Relaxed surfaces of SbTaO4F2 (P32)

Miller indices refer to the conventional cell with roughly a = 5.4 Å, c = 13.4 Å. A slab's termination, or an adsorbate's site, needn't be the most stable one. Unless it was free, the lattice is the bulk crystal's, which may come from another functional.

A (01-12) slab (18 F, 36 O, 9 Sb and 9 Ta atoms), relaxed in r2SCAN with the first 30 atoms held:
72
Lattice="5.3665 0 0 0 16.3318 0 0 0 26.5138" pbc="T T F"
F 3.882 1.686 11.293
O 0.558 4.515 11.271
O 4.028 12.73 11.333
O 4.069 7.082 11.402
F 0.474 9.896 11.417
O 0.525 15.292 11.421
O 2.053 8.345 12.862
F 2.4 0.078 12.962
O 1.981 2.728 12.976
O 2.395 5.519 13.032
O 2.43 11.141 12.98
Sb 0.916 4.294 13.121
F 2.02 13.809 13.077
Ta 3.368 7.078 13.194
Ta 3.759 12.494 13.155
Sb 0.724 15.328 13.333
Sb 1.043 9.906 13.364
O 5.061 0.585 13.458
Ta 3.605 1.813 13.453
O 4.652 3.346 13.504
F 4.831 8.665 13.511
F 5.176 5.936 13.56
O 5.13 11.327 13.557
O 4.683 14.1 13.676
F 1.199 4.331 15.114
O 3.242 7.16 15.093
O 3.209 1.605 15.242
O 1.386 9.727 15.223
F 3.158 12.541 15.238
O 1.345 15.376 15.154
O 1.69 9.975 7.356
F 0.997 15.678 7.685
O 2.171 3.155 8.324
F 4.312 11.766 8.535
O 0.085 5.916 8.93
O 5.104 8.693 8.969
Ta 1.392 9.71 9.017
O 4.462 0.505 9.104
O 4.923 3.173 9.137
F 2.789 5.75 9.154
F 4.661 14.147 9.167
Sb 3.347 2.031 9.424
Ta 0.984 4.284 9.462
Sb 4.111 7.198 9.536
O 2.546 8.297 9.475
O 2.054 14.283 9.497
Ta 0.685 15.772 9.542
Sb 3.206 12.845 9.621
O 1.816 0.903 9.837
O 1.961 11.422 9.787
F 2.661 3.595 10.583
F 4.675 0.136 16.845
O 5.154 13.632 16.76
O 4.977 5.467 16.857
Sb 3.872 7.008 16.857
O 5.319 8.193 17.031
O 4.893 10.995 17.032
Sb 3.306 1.587 17.104
Ta 1.008 9.843 17.137
Sb 3.684 12.478 17.076
Ta 1.075 15.06 17.061
F 2.759 8.633 17.335
O 2.281 3.123 17.431
O 2.28 11.295 17.494
O 2.541 13.973 17.482
O 2.063 0.332 17.673
F 4.85 2.489 17.722
Ta 1.187 4.696 17.696
O 2.457 6.117 17.748
F 0.323 15.136 18.794
F 0.944 9.605 19.003
O 0.733 4.624 19.34

A (10-10) slab (36 F, 72 O, 18 Sb and 18 Ta atoms), relaxed in r2SCAN with the first 48 atoms held:
144
Lattice="10.7331 0 0 0 13.4286 0 0 0 28.1518" pbc="T T F"
F 2.147 3.36 12.098
F 7.514 3.36 12.098
O 5.061 10.175 12.103
O 10.428 10.175 12.103
O 0.558 1.222 12.542
O 5.925 1.222 12.542
O 1.345 7.943 12.621
O 6.712 7.943 12.621
Sb 3.726 4.464 12.683
Sb 9.093 4.464 12.683
Ta 3.605 11.188 12.798
Ta 8.972 11.188 12.798
O 1.981 12.211 12.927
O 7.347 12.211 12.927
O 5.113 5.699 13.07
O 10.48 5.699 13.07
O 2.447 5.522 13.651
O 7.813 5.522 13.651
O 4.652 12.419 13.713
O 10.018 12.419 13.713
Sb 0.916 13.416 13.937
Sb 6.283 13.416 13.937
Ta 1.076 6.711 13.984
Ta 6.442 6.711 13.984
O 4.069 3.259 14.11
O 9.435 3.259 14.11
O 3.209 9.999 14.151
O 8.575 9.999 14.151
O 2.395 1.046 14.561
O 7.761 1.046 14.561
F 4.704 7.837 14.669
F 10.07 7.837 14.669
F 5.176 1.088 15.233
F 10.542 1.088 15.233
O 2 7.735 15.327
O 7.367 7.735 15.327
Ta 3.368 2.235 15.582
Ta 8.735 2.235 15.582
F 1.199 12.313 15.597
F 6.565 12.313 15.597
F 0.474 5.564 15.724
F 5.841 5.564 15.724
Sb 3.408 8.94 15.744
Sb 8.774 8.94 15.744
O 2.053 3.466 16.03
O 7.419 3.466 16.03
F 5.083 10.041 16.054
F 10.449 10.041 16.054
F 0.833 3.859 6.666
F 6.2 3.859 6.666
O 1.381 10.93 6.735
O 6.749 10.931 6.735
O 3.039 1.368 7.979
O 8.405 1.368 7.979
O 4.215 8.037 7.995
O 9.581 8.037 7.995
O 2.333 5.967 8.142
O 7.7 5.967 8.142
O 4.494 12.288 8.195
O 9.86 12.288 8.195
Sb 1.106 4.621 8.331
Sb 6.472 4.62 8.331
Ta 0.758 11.339 8.317
Ta 6.125 11.339 8.317
O 4.849 5.319 8.87
O 10.216 5.319 8.87
Ta 3.772 6.923 9.215
Ta 9.138 6.923 9.215
O 1.913 12.48 9.231
O 7.28 12.481 9.232
Sb 3.522 0.105 9.292
Sb 8.889 0.105 9.292
O 0.637 9.826 9.426
O 6.004 9.826 9.426
O 1.553 3.241 9.482
O 6.919 3.241 9.482
O 5.107 1.081 9.882
O 10.474 1.081 9.881
F 2.111 7.796 10.085
F 7.477 7.796 10.086
F 2.531 1.142 10.747
F 7.898 1.142 10.748
O 4.783 7.627 10.692
O 10.15 7.627 10.692
F 3.929 12.356 10.931
F 9.297 12.356 10.93
Ta 0.706 2.216 10.967
Ta 6.072 2.216 10.967
F 3.138 5.473 11.091
F 8.504 5.473 11.091
Sb 0.734 8.929 11.097
Sb 6.101 8.93 11.097
O 4.783 3.458 11.398
O 10.15 3.458 11.398
F 2.411 10.049 11.415
F 7.778 10.048 11.415
F 10.236 3.356 16.747
F 4.86 3.369 16.754
O 2.345 10.19 16.752
O 7.714 10.178 16.76
O 3.267 1.282 17.26
O 8.614 1.264 17.252
Sb 1.062 4.535 17.296
Sb 6.412 4.533 17.294
O 4.012 7.986 17.272
O 9.389 7.995 17.302
O 4.632 12.214 17.325
O 9.996 12.197 17.33
Ta 0.932 11.242 17.404
Ta 6.276 11.203 17.423
O 2.49 5.735 17.519
O 7.843 5.745 17.497
O 1.898 12.588 18.24
O 5.155 5.538 18.329
O 10.501 5.515 18.302
O 7.248 12.556 18.268
Sb 3.674 13.309 18.515
Sb 9.016 13.293 18.511
Ta 9.072 6.645 18.634
Ta 3.727 6.684 18.652
O 1.404 3.396 18.789
O 6.781 3.404 18.784
O 5.839 10.19 18.909
F 1.902 8.004 19.013
O 0.546 10.265 18.957
F 7.413 8.012 19.142
O 10.441 0.943 19.217
O 5.084 0.956 19.25
O 4.669 7.823 19.939
Ta 1.005 2.014 19.97
Ta 6.388 2.034 19.982
F 3.856 12.124 19.983
F 9.215 12.123 19.982
F 2.643 0.963 20.14
F 8.267 5.774 20.114
F 2.898 5.852 20.138
O 10.064 7.653 20.069
F 8.012 0.97 20.151
Sb 0.663 8.912 20.257
Sb 6.122 8.938 20.372
F 2.113 8.81 21.419
O 0.457 2.634 21.472
O 5.854 2.664 21.485
F 10.512 9.93 21.554

A (01-11) slab (36 F, 72 O, 18 Sb and 18 Ta atoms), relaxed in r2SCAN with the first 52 atoms held:
144
Lattice="10.7331 0 0 -2.6833 14.2101 0 0 0 27.8421" pbc="T T F"
O 1.386 4.089 11.608
O 6.752 4.089 11.608
O -0.305 11.489 11.842
O 5.061 11.489 11.842
O 1.981 13.682 11.954
O 7.347 13.682 11.954
Ta -1.761 12.673 12.167
Ta 3.605 12.673 12.167
F 3.158 6.796 12.379
F 8.524 6.796 12.379
Sb 3.599 0.942 12.515
Sb 8.966 0.942 12.515
O -0.715 14.136 12.629
O 4.652 14.136 12.629
O -0.289 2.146 12.758
O 5.078 2.146 12.758
O 1.345 9.548 13.061
O 6.712 9.548 13.061
Ta 0.685 3.603 13.333
Ta 6.052 3.603 13.333
F 2.493 2.405 13.379
F 7.859 2.405 13.379
O -0.63 4.914 13.355
O 4.736 4.914 13.355
O -2.158 11.992 13.835
O 3.209 11.992 13.835
F 2.147 5.047 14.065
F 7.514 5.047 14.065
O -0.253 7.575 14.22
O 5.113 7.575 14.22
Sb 3.726 6.281 14.257
Sb 9.093 6.281 14.257
F 3.882 0.442 14.444
F 9.249 0.442 14.444
O 2.447 7.598 14.826
O 7.813 7.598 14.826
Ta 1.076 8.831 14.752
Ta 6.442 8.831 14.752
F -0.663 10.118 15.031
F 4.704 10.118 15.031
O 0.558 3.172 15.184
O 5.925 3.172 15.184
F -0.284 12.654 15.619
F 5.083 12.654 15.619
O 2 10.237 15.686
O 7.367 10.237 15.686
Sb -1.959 11.513 15.686
Sb 3.408 11.513 15.686
O 4.069 5.609 16
O 9.435 5.609 16
O 2.378 13.009 16.234
O 7.745 13.009 16.234
O 1.464 10.474 6.527
F 5.423 0.465 6.604
O 6.807 10.864 6.602
O -0.948 12.127 7.428
O 4.445 12.481 7.378
F 9.972 1.923 7.942
Ta 0.762 11.315 7.852
O 2.503 0.751 8.049
Ta 6.049 11.608 7.961
Sb -1.795 13.711 8.028
F 0.171 5.093 8.159
Sb 3.381 13.844 8.156
O 7.497 0.941 8.27
F 4.48 3.312 8.304
O 1.828 12.779 8.369
O 7.145 13.047 8.546
O 3.995 8.083 8.605
O -0.938 8.162 8.7
O 7.26 3.673 8.892
Ta 3.197 2.158 9.036
Ta 8.504 2.266 9.076
O 1.802 3.311 9.062
F 5.058 1.004 9.204
O 0.709 10.311 9.428
O 5.922 10.424 9.416
O 7.754 6.411 9.494
O 2.313 6.086 9.707
F 9.892 3.522 9.93
Sb 0.89 4.869 9.892
Sb 6.62 5.087 10.028
F 3.939 13.236 10.011
F -1.372 13.376 9.972
O 4.89 5.709 10.079
Ta 3.704 7.355 10.134
Ta 9.26 7.549 10.214
O -0.367 6.07 10.63
F 7.531 8.734 10.639
F 2.132 8.601 10.743
O 8.449 1.559 10.761
O 3.16 1.726 10.828
O 4.862 8.516 11.232
F 2.433 11.176 11.231
F 7.758 11.217 11.214
Sb 0.766 9.995 11.293
Sb 6.088 9.957 11.266
O -0.655 8.787 11.43
O 1.975 0.992 16.235
O 7.341 0.997 16.228
Ta 0.9 14.199 16.556
Ta 6.267 14.201 16.552
F 0.398 8.377 16.776
F 5.76 8.374 16.776
O 4.607 1.478 16.937
O 9.973 1.476 16.94
Sb 0.919 2.418 16.925
Sb 6.286 2.415 16.934
O 2.412 3.634 17.294
O 7.775 3.634 17.287
O 1.992 6.365 17.317
O 7.359 6.364 17.317
O -1.366 11.027 17.467
O 4.003 11.027 17.466
Ta 3.381 5.144 17.672
Ta 8.749 5.142 17.671
F -0.271 3.91 17.843
F 5.101 3.907 17.835
O 5.83 13.625 18.247
O 0.473 13.623 18.252
O 2.707 8.826 18.415
O 8.069 8.83 18.404
F -0.486 6.443 18.454
F 4.884 6.435 18.456
Sb 1.204 7.674 18.467
Sb 6.572 7.672 18.467
F 6.517 1.85 18.738
F 1.146 1.853 18.731
Ta -1.364 10.124 19.117
Ta 4.009 10.124 19.113
O 0.012 8.847 19.397
O 5.375 8.837 19.4
O 2.686 5.489 19.577
O 8.054 5.486 19.576
O 5.013 11.538 19.92
O -0.392 11.553 19.928
O 1.894 6.49 20.031
O 7.266 6.49 20.03
Sb 0.007 13.426 20.143
Sb 5.446 13.399 20.149
F 2.791 10.309 20.523
F 8.161 10.26 20.543
F 7.313 13.088 20.489
F 1.857 13.142 20.572

A (01-12) slab (18 F, 36 O, 9 Sb and 9 Ta atoms), relaxed in r2SCAN with the first 30 atoms held:
72
Lattice="5.3665 0 0 0 16.3318 0 0 0 26.4525" pbc="T T F"
O 3.242 1.87 11.21
F 1.199 15.373 11.231
O 1.386 4.437 11.34
O 1.345 10.085 11.271
F 3.158 7.251 11.355
O 3.209 12.647 11.36
O 4.736 5.7 12.801
O 4.664 0.083 12.915
O 5.113 8.496 12.918
F 5.083 13.765 12.901
O 5.078 2.874 12.971
F 4.704 11.164 13.016
Sb 3.599 1.649 13.06
Ta 0.685 4.433 13.133
Ta 1.076 9.849 13.093
Sb 3.726 7.26 13.302
Sb 3.408 12.683 13.271
O 1.968 0.701 13.443
F 2.147 6.02 13.449
O 2.378 14.272 13.397
Ta 0.922 15.499 13.391
F 2.493 3.291 13.499
O 2.447 8.682 13.496
O 2 11.455 13.614
O 0.558 4.515 15.031
F 3.882 1.686 15.053
O 4.028 12.73 15.093
O 4.069 7.082 15.162
F 0.474 9.896 15.177
O 0.525 15.292 15.181
O 4.422 7.47 7.52
F 0.804 4.446 7.599
O 4.914 0.514 8.229
F 1.406 9.326 8.315
O 2.723 3.258 8.973
O 2.4 6.153 9.046
O 1.901 14.2 8.976
O 2.336 0.487 9.067
O 4.599 11.709 9.061
Ta 4.019 7.125 9.154
F 1.865 11.614 9.205
Sb 0.741 15.805 9.32
Ta 3.706 1.749 9.421
Sb 1.317 4.629 9.397
F 5.318 3.042 9.509
Sb 0.399 10.261 9.571
Ta 3.369 13.136 9.598
O 4.634 14.459 9.644
O 5.183 5.81 9.739
O 4.464 8.977 9.929
F 5.319 0.833 10.559
O 1.908 2.63 16.708
O 2.1 8.38 16.848
Ta 3.538 12.361 16.838
Sb 0.958 4.276 16.934
O 2.39 5.636 16.894
Ta 3.51 7.132 16.886
O 2.107 11.181 16.877
F 1.783 13.801 16.975
Sb 0.261 15.194 17.058
O 4.352 0.193 17.166
O 4.666 3.382 17.198
Sb 0.803 9.74 17.237
O 4.828 11.181 17.296
F 5.068 5.94 17.406
Ta 3.524 1.956 17.489
O 4.746 8.506 17.502
O 4.478 13.839 17.706
F 1.575 16.086 18.042
F 1.213 4.351 18.799
F 1.217 9.895 19.059
O 3.266 1.943 19.185

A (10-11) slab (18 F, 36 O, 9 Sb and 9 Ta atoms), relaxed in r2SCAN with the first 26 atoms held:
72
Lattice="5.3665 0 0 2.6833 14.2101 0 0 0 28.0403" pbc="T T F"
Sb 3.726 2.156 11.842
Sb 6.091 6.905 11.806
F 2.4 7.843 12.46
O 5.078 12.522 12.499
O 5.113 3.196 12.612
O 4.069 0.55 12.797
F 3.882 10.14 12.771
O 1.345 5.463 12.921
O 2.447 2.839 13.103
F 2.493 12.342 13.148
O 5.061 7.742 13.162
Ta 1.076 3.854 13.807
Ta 6.052 13.311 13.852
Ta 3.605 8.472 14.15
O 1.981 9.397 14.606
O 2.053 0.118 14.679
F 4.704 4.693 14.822
O 3.209 6.906 15.04
O 5.925 11.828 15.041
F 0.474 2.201 15.076
F 7.514 13.994 15.32
O 2 4.382 15.41
O 4.652 9.336 15.417
Sb 6.283 10.205 15.955
Sb 1.043 0.636 16.234
Sb 3.408 5.385 16.198
Sb 1.069 3.645 7.407
O 5.088 0.199 7.931
O 2.471 4.828 8.11
F 5.858 9.11 8.135
O 1.495 2.263 8.607
O 5.146 4.59 8.633
F 7.234 11.174 8.578
O 3.636 7.214 8.651
F 4.982 13.889 8.972
Ta 0.683 0.592 9.353
O 3.4 8.186 9.406
Ta 3.691 5.252 9.488
Ta 6.231 10.077 9.718
O 4.68 10.968 10.17
O 4.723 1.751 10.295
F 1.958 6.099 10.446
O 6.017 8.387 10.616
F 3.08 3.8 10.685
O 2.987 13.342 10.66
O 4.635 5.99 10.982
F 2.116 1.36 11.082
O 2.046 10.657 11.105
Sb 3.54 11.774 11.509
O 2.493 1.688 16.877
F 5.098 6.341 16.92
F 6.657 8.672 17.146
O 2.306 11.096 17.155
O 4.199 13.245 17.208
O 4.064 3.954 17.292
F 5.07 10.764 17.531
O 5.183 1.245 17.584
O 2.369 6.214 17.607
O 7.122 12.114 18.091
Ta 3.744 2.289 18.154
Ta 3.639 11.955 18.457
Ta 6.32 7.015 18.559
F 1.946 3.477 18.823
O 4.692 8.005 18.872
F 2.91 1.147 19.45
O 5.896 5.624 19.736
O 1.975 8.063 19.741
O 3.634 10.489 19.685
O 4.63 3.039 19.802
F 3.59 13.159 19.867
Sb 0.853 3.816 20.427
Sb 3.728 8.679 20.383

A (11-22) slab (30 F, 60 O, 15 Sb and 15 Ta atoms), relaxed in r2SCAN with the first 40 atoms held:
120
Lattice="9.2951 0 0 0 14.4613 0 0 0 26.9609" pbc="T T F"
O 6.605 3.949 11.524
O 2.744 3.761 11.613
Ta 0.089 7.482 11.62
Sb 4.574 0.257 11.66
O 7.776 6.495 11.878
O 1.56 8.693 11.891
O 6.667 11.188 12.036
O 2.6 11.346 11.955
O 4.288 9.133 12.433
F 8.22 9.07 12.56
O 3.05 14.023 12.607
O 8.214 2.018 12.738
Sb 6.381 5.481 12.669
F 9.241 11.491 12.681
F 4.264 1.901 12.807
Ta 1.686 12.78 12.814
F 4.721 4.561 13.341
O 0.344 14.073 13.292
F 5.649 14.175 13.273
Ta 2.873 3.414 13.501
O 1.519 2.162 13.574
O 5.757 7.013 13.649
Sb 7.635 10.68 13.617
F 0.438 7.088 13.724
O 1.958 4.945 14.016
O 7.391 4.757 14.105
Ta 4.736 8.478 14.112
Sb 9.222 1.253 14.152
O 3.128 7.49 14.37
O 6.208 9.688 14.382
O 7.247 12.342 14.447
O 2.019 12.184 14.528
O 8.935 10.129 14.925
O 7.697 0.557 15.098
F 3.573 10.065 15.052
O 3.567 3.013 15.229
Sb 1.733 6.477 15.16
F 4.594 12.487 15.172
F 8.911 2.897 15.299
Ta 6.334 13.775 15.305
O 2.281 10.803 6.66
F 3.436 1.265 6.84
F 7.288 7.747 7.203
O 4.305 7.178 7.488
F 9.102 9.344 7.501
Sb 6.392 3.495 7.743
O 7.959 0.255 7.965
Ta 1.181 10.667 7.966
O 0.347 12.311 8.203
O 1.462 0.29 8.522
F 5.684 12.128 8.495
Ta 2.843 1.493 8.601
F 4.725 2.625 8.553
O 5.922 5.132 8.617
Sb 7.508 8.609 8.845
F 0.416 5.146 8.923
O 1.934 3.025 8.954
O 7.51 2.825 9.137
Ta 4.672 6.522 9.062
Sb 9.136 13.887 9.18
O 7.42 10.391 9.331
O 3.138 5.439 9.355
O 2.078 10.153 9.505
O 6.066 7.812 9.689
O 9.005 8.019 9.833
F 3.491 8.011 10.123
O 3.533 0.934 10.218
Sb 1.689 4.535 10.192
F 4.636 10.432 10.224
O 7.754 13.007 10.217
Ta 6.314 11.841 10.263
F 8.988 0.975 10.461
F 1.028 13.241 10.714
O 4.991 13.076 10.849
O 6.138 1.19 11.039
Ta 7.525 2.435 11.029
F 0.098 3.552 10.958
Sb 3.004 9.676 11.121
F 5.08 6.034 11.301
O 1.174 6.055 11.273
O 4.953 0.58 15.677
F 1.127 0.758 15.719
F 0.051 5.599 15.779
O 6.2 3.107 16.039
Ta 7.503 4.393 15.985
Sb 2.993 11.651 16.12
O 1.17 7.951 16.233
F 5.041 8.005 16.295
O 6.509 5.858 16.531
O 2.686 5.629 16.565
Ta 0.094 9.4 16.637
Sb 4.598 2.196 16.662
O 7.716 8.42 16.71
O 1.553 10.684 16.858
O 2.668 13.324 16.971
F 9.277 13.43 17.023
F 8.033 11.146 17.164
O 6.618 13.44 17.158
O 4.346 11.144 17.4
Ta 1.609 0.302 17.627
O 3.029 1.467 17.643
O 8.413 4.036 17.627
Sb 6.423 7.416 17.685
F 4.326 3.785 17.834
F 5.639 1.58 18.132
O 0.288 1.542 18.227
Sb 7.921 12.689 18.297
Ta 2.903 5.438 18.389
F 4.738 6.282 18.539
F -0.001 9.474 18.533
O 5.702 8.838 18.772
O 1.784 3.971 18.874
Ta 5.197 10.637 18.99
O 7.444 6.623 19.064
O 2.049 6.75 19.107
Sb 9.268 3.26 19.153
O 1.2 13.653 19.256
O 6.699 11.844 19.461
O 9.17 13.438 19.665
O 4.095 10.735 20.304

A (01-11) slab (36 F, 72 O, 18 Sb and 18 Ta atoms), relaxed in r2SCAN with the first 50 atoms held:
144
Lattice="10.7331 0 0 -2.6833 14.2101 0 0 0 28.0759" pbc="T T F"
O 4.069 5.609 11.842
O 9.435 5.609 11.842
O 2.378 13.009 12.076
O 7.745 13.009 12.076
O 1.981 0.992 12.188
O 7.347 0.992 12.188
Ta 0.922 14.193 12.4
Ta 6.289 14.193 12.4
F 0.474 8.316 12.613
F 5.841 8.316 12.613
Sb 0.916 2.462 12.748
Sb 6.283 2.462 12.748
O 4.652 1.446 12.862
O 10.018 1.446 12.862
O 2.395 3.666 12.992
O 7.761 3.666 12.992
O -1.338 11.069 13.294
O 4.028 11.069 13.294
F -0.191 3.925 13.613
F 5.176 3.925 13.613
Ta 3.368 5.123 13.567
Ta 8.735 5.123 13.567
O 2.053 6.434 13.589
O 7.419 6.434 13.589
O 0.525 13.512 14.068
O 5.892 13.512 14.068
F -0.536 6.567 14.299
F 4.831 6.567 14.299
Sb 1.043 7.801 14.491
Sb 6.409 7.801 14.491
O 2.43 9.095 14.453
O 7.797 9.095 14.453
F 1.199 1.962 14.678
F 6.565 1.962 14.678
Ta -1.607 10.351 14.986
Ta 3.759 10.351 14.986
O -0.237 9.118 15.06
O 5.13 9.118 15.06
F 2.02 11.638 15.265
F 7.387 11.638 15.265
O 3.242 4.692 15.418
O 8.608 4.692 15.418
O -0.683 11.757 15.919
O 4.683 11.757 15.919
Sb 0.724 13.033 15.919
Sb 6.091 13.033 15.919
F 2.4 14.174 15.853
F 7.766 14.174 15.853
O 1.386 7.129 16.234
O 6.752 7.129 16.234
O 3.708 12.705 6.848
O -1.496 12.644 6.867
O 9.556 0.018 7.714
O 4.151 0.158 7.704
F 7.497 2.848 7.773
O 2.074 2.925 7.952
F 3.239 6.606 8.298
Ta -2.204 13.318 8.276
Ta 3.073 13.403 8.276
O 10.162 2.559 8.521
O 4.882 2.577 8.572
Sb 8.677 1.398 8.68
Sb 3.226 1.516 8.689
O 1.635 0.444 8.937
O 7.004 0.524 8.855
O 1.611 9.572 8.899
O 6.814 9.594 8.864
O -0.246 5.175 9.102
Ta 0.821 3.61 9.295
Ta 6.158 3.663 9.339
F 7.861 5.019 9.325
O 5.171 5.175 9.313
O -2.188 11.999 9.638
O 3.176 12.084 9.636
O -0.367 7.801 9.839
F 2.271 4.936 9.919
F 7.981 2.629 10.09
Sb 9.274 6.318 10.112
Sb 3.749 6.384 10.094
O 4.993 7.801 10.059
F 4.034 0.488 10.296
F 9.388 0.507 10.321
F 2.681 2.565 10.262
O 7.732 7.368 10.418
Ta 6.523 8.87 10.432
Ta 1.144 8.916 10.455
O 2.312 7.473 10.731
F -0.552 10.236 10.853
F 4.832 10.284 10.854
O 0.357 3.174 11.042
O 5.767 3.26 11.08
F -0.283 12.715 11.442
F 5.091 12.742 11.432
O 7.497 10.144 11.527
O 2.074 10.233 11.532
Sb -1.935 11.514 11.486
Sb 3.438 11.532 11.473
O 2.359 0.296 16.52
O 7.73 0.276 16.528
O 4.681 2.51 16.517
O 10.058 2.58 16.505
Ta 0.897 1.52 16.796
Ta 6.265 1.484 16.826
F 3.04 9.93 16.998
F 8.597 9.939 17.052
O 7.333 2.918 17.229
O 1.931 2.989 17.194
Sb 3.611 3.947 17.164
Sb 8.946 3.983 17.171
O 4.913 5.313 17.463
O -0.461 5.447 17.479
O 6.697 12.44 17.676
O 1.347 12.534 17.681
O 4.802 8.184 17.842
O -0.208 8.381 17.817
Ta 0.73 6.732 17.924
F 7.686 5.333 18.009
Ta 6.054 6.645 18.063
F 2.246 5.443 18.17
O 5.799 0.824 18.513
O 0.41 0.868 18.478
F 7.911 7.821 18.486
Sb -1.549 9.27 18.849
Sb 3.676 9.35 18.759
F 3.83 3.461 18.972
F 9.332 3.542 18.964
F 2.359 7.856 18.983
Ta 6.423 11.674 19.344
O 2.28 10.409 19.434
Ta 1.035 11.87 19.37
O 7.667 10.242 19.453
F 4.576 12.839 19.526
O -0.399 10.582 19.618
F -0.725 13.101 19.637
O 4.987 10.331 19.68
O 5.924 6.633 19.821
O -0.115 6.926 19.906
F 8.14 1.026 19.971
Sb 6.357 0.304 20.299
Sb 0.755 0.421 20.328
F 2.432 1.369 20.32
O -0.901 7.873 20.368
O 7.189 12.773 20.504
O 1.907 12.96 20.496

A (11-21) slab (24 F, 48 O, 12 Sb and 12 Ta atoms), relaxed in r2SCAN with the first 34 atoms held:
96
Lattice="9.2951 0 0 -4.6476 13.6941 0 0 0 25.2444" pbc="T T F"
F -1.075 8.631 10.628
Sb -0.073 0.656 10.77
F -0.054 10.99 11.187
O 1.958 4.311 11.309
O 5.757 6.41 11.324
O 7.391 4.11 11.362
F 0.438 6.471 11.412
Ta 1.686 12.233 11.552
O 3.05 13.493 11.575
Ta 4.736 7.767 12.046
Sb -1.66 10.023 11.96
O 3.128 6.749 12.12
F -0.384 2.063 12.198
O 3.567 2.191 12.15
O 0.344 13.418 12.257
F -3.646 13.522 12.257
O 6.208 8.908 12.532
Sb 1.733 5.609 12.712
O 6.167 2.18 12.999
O -0.36 9.242 13.146
O 2.019 11.336 13.129
O -2.048 11.505 13.078
Ta 7.52 3.424 13.155
F 0.073 4.582 13.206
F 3.573 9.157 13.259
Sb 4.574 1.182 13.401
F 4.594 11.516 13.818
O 6.605 4.837 13.94
O 2.744 4.635 13.993
O 1.109 6.936 13.955
F 5.085 6.997 14.043
O 3.05 0.325 14.206
Ta -2.962 12.759 14.183
Sb 2.988 10.549 14.591
F -0.849 2.594 6.67
O -2.308 11.76 7.456
O 6.027 1.118 7.599
O -0.316 8.106 7.828
Sb 2.961 5.497 7.887
O 1.998 10.465 7.935
Ta 7.26 2.302 8.081
F 3.42 8.04 8.052
Sb -0.405 13.534 8.337
O 6.406 3.868 8.588
F 4.671 10.455 8.58
O 2.946 3.776 8.785
O 1.384 6.031 8.819
F 4.81 5.905 8.963
Ta -3.032 11.811 9.069
Sb 2.988 9.524 9.262
O -1.536 6.162 9.381
Ta 0.052 7.33 9.361
O 4.831 13.069 9.408
F 4.204 1.586 9.491
O 8.104 1.72 9.595
F 1.04 12.971 9.627
O -1.7 13.029 9.718
O 1.437 8.575 9.91
Sb 6.363 5.1 10.098
O 1.454 1.74 10.283
O -2.627 10.568 10.416
Ta 2.883 2.914 10.515
O 4.21 8.696 10.53
O 2.661 11.011 10.472
F 4.776 3.995 10.714
O -1.627 7.371 14.619
O 8.328 2.714 14.713
Ta 0.097 8.282 14.743
O 0.34 0.298 14.778
F 4.29 2.602 14.894
F 5.676 0.63 14.961
O 1.549 9.483 15.163
Sb 6.435 6.147 15.355
O 4.333 9.654 15.635
O 1.704 2.653 15.705
Ta 2.967 3.92 15.666
F 0.162 12.192 15.718
F -1.139 9.795 15.784
O -2.667 11.98 15.837
F 4.745 4.855 15.954
O 2.897 11.844 15.986
Sb -0.064 1.67 16.094
F 0.153 7.701 16.545
O 7.493 5.184 16.592
O 1.933 5.452 16.555
Ta 1.703 13.163 16.553
O 7.578 0.879 16.734
O 5.587 7.208 16.711
Ta 4.974 8.922 17.215
Sb -1.501 11.181 17.18
F 0.961 0.694 17.364
F -0.245 3.057 17.353
O 2.507 4.72 17.5
O -2.941 10.039 17.857
O 1.11 12.919 18.176
O 3.707 8.781 18.417
